Relaxed surfaces of Bi8Ge3O18 (P1)

Miller indices refer to the conventional cell with roughly a = 29.2 Å, b = 5.5 Å, c = 5.4 Å, alpha = 90.0°, beta = 90.0°, gamma = 95.4°. A slab's termination, or an adsorbate's site, needn't be the most stable one. Unless it was free, the lattice is the bulk crystal's, which may come from another functional.

A (100) slab (16 Bi, 6 Ge and 36 O atoms), relaxed in r2SCAN with the first 40 atoms held:
58
Lattice="5.4299 0 0 -0.0544 5.5527 0 0 0 43.0288" pbc="T T F"
O 4.493 1.258 12.129
O 1.902 4.829 12.181
Ge 4.297 2.01 13.67
O 5.312 3.497 13.665
Ge 1.581 4.055 13.698
O 2.601 2.579 13.765
O 4.623 1.168 15.147
O 1.831 4.897 15.187
Bi 1.343 1.464 16.314
Bi 4.025 4.602 16.322
O 0.152 0.166 17.572
O 2.869 0.347 17.564
O 0.118 2.949 17.617
O 2.837 3.126 17.63
Bi 4.046 1.833 18.878
Bi 1.314 4.248 18.864
O 1.865 2.1 20.007
O 4.553 3.967 20.014
O 5.342 0.707 21.52
Ge 1.603 1.286 21.511
Ge 4.272 4.781 21.514
O 2.581 5.366 21.517
O 1.87 2.108 23.011
O 4.552 3.966 23.016
Bi 4.044 1.838 24.14
Bi 1.315 4.252 24.157
O 0.149 0.171 25.449
O 0.123 2.947 25.405
O 2.834 3.124 25.396
O 2.861 0.348 25.456
Bi 1.341 1.475 26.695
Bi 4.019 4.611 26.706
O 1.831 4.873 27.828
O 4.585 1.188 27.852
O 2.598 2.584 29.343
Ge 1.57 4.058 29.33
Ge 4.296 1.999 29.354
O 5.306 3.49 29.352
O 1.873 4.875 30.829
O 4.542 1.216 30.872
O 4.767 3.946 7.427
Bi 4.162 2.149 8.367
Bi 1.169 4.482 8.41
O 0.266 2.904 9.638
O 0.209 0.241 9.743
O 2.835 3.176 9.669
O 2.883 0.445 9.818
Bi 1.479 1.602 10.966
Bi 3.973 4.761 11.079
Bi 1.423 1.404 31.87
Bi 4.051 4.677 32.141
O 0.172 0.28 33.238
O 2.883 0.515 33.168
O 0.436 2.999 33.282
O 3.36 3.504 34.015
Bi 4.607 1.786 34.688
Bi 1.484 4.197 34.769
O 0.803 2.543 35.86
